Relaxed crystal structures

V2InC (P63/mmc), relaxed in PBEsol:
{"group": "P6_3/mmc", "cell": {"a": 2.986, "c": 13.434}, "sites": [["V", "4f", "1/3", "2/3", 0.5779], ["In", "2c", "1/3", "2/3", 0.25], ["C", "2a", 0, 0, 0]]}

V2RuPt (I4/mmm), relaxed in r2SCAN:
{"group": "I4/mmm", "cell": {"a": 3.901, "c": 7.279}, "sites": [["V", "4d", 0, 0.5, 0.25], ["Ru", "2a", 0, 0, 0], ["Pt", "2b", 0, 0, 0.5]]}
